Relaxed structures: In0.6875Ga0.3125As/In0.625Al0.375As0.25P0.75 on InP(001)

Each layer is strained to the substrate's lattice, and an alloy is one quasirandom cell.

A superlattice of the two layers (Al7As31Ga6In35P17), relaxed in r2SCAN:
96
Lattice="8.3226 0 0 0 8.3226 0 0 0 35" pbc="T T T"
In 4.172 4.168 0.74
Ga 4.16 8.32 0.71
In 8.317 4.162 0.844
In 0.009 8.32 0.89
As 6.09 0.01 2.244
As 6.213 4.15 2.326
As 2.114 4.163 2.319
As 2.239 8.322 2.262
In 6.185 6.253 3.815
In 2.144 2.077 3.858
In 6.179 2.069 3.864
In 2.146 6.246 3.854
As 0.001 2.069 5.346
As 8.306 6.256 5.305
As 4.16 2.183 5.51
As 4.188 6.142 5.466
Ga 4.179 4.185 6.929
In 8.295 4.183 6.889
In 4.181 8.305 6.909
In 8.293 8.304 6.889
As 2.177 4.26 8.336
As 6.135 4.161 8.425
As 2.073 8.225 8.395
As 6.239 0.002 8.484
In 2.113 2.086 9.796
Ga 6.193 2.08 9.808
Ga 2.119 6.242 9.79
Ga 6.203 6.242 9.799
As 0.002 6.218 11.07
As 8.218 2.099 11.156
As 4.16 6.332 11.212
As 4.25 1.982 11.3
In 8.302 8.297 12.647
In 4.174 4.18 12.707
In 8.304 4.183 12.683
Ga 4.184 8.298 12.72
As 2.149 8.32 14.122
As 2.068 4.155 14.216
As 6.25 4.175 14.243
As 6.175 8.296 14.17
In 2.065 2.056 15.743
In 6.257 2.067 15.743
In 2.064 6.258 15.734
In 6.259 6.245 15.777
As 4.163 2.075 17.27
As 8.321 2.159 17.349
As 0.01 6.16 17.349
As 4.151 6.244 17.266
Al 0.004 4.165 18.784
In 4.15 4.166 18.808
In 4.201 8.316 18.805
In 8.286 8.317 18.821
P 6.35 4.176 20.125
P 1.966 4.175 20.154
As 2.093 8.303 20.31
P 6.232 8.303 20.303
In 6.241 2.135 21.642
In 2.083 2.163 21.702
In 6.243 6.181 21.706
In 2.079 6.151 21.767
P 4.18 2.212 23.117
As 8.304 2.091 23.226
P 4.18 6.112 23.207
As 8.302 6.225 23.325
In 4.201 0.037 24.484
Al 4.175 4.121 24.512
Al 8.275 0.039 24.563
Al 8.314 4.116 24.59
P 2.094 4.053 25.772
P 6.233 4.053 25.777
As 1.984 0.101 25.911
P 6.339 0.105 25.915
Al 6.275 2.136 27.186
Al 2.057 2.172 27.227
In 2.047 6.153 27.228
In 6.285 6.188 27.185
P 4.178 2.12 28.379
P 8.312 2.239 28.523
P 4.18 6.223 28.564
P 8.311 6.107 28.713
In 4.202 0.058 29.864
In 8.286 0.054 29.904
In 4.178 4.122 29.96
Al 8.312 4.127 30.03
P 2.014 4.137 31.338
As 2.1 0.021 31.367
P 6.226 0.024 31.367
P 6.316 4.137 31.365
In 2.124 6.203 32.836
In 6.203 6.253 32.804
In 2.129 2.117 32.878
In 6.199 2.07 32.85
As 8.319 2.07 34.342
As 8.317 6.251 34.32
P 4.17 1.997 34.382
P 4.171 6.328 34.352
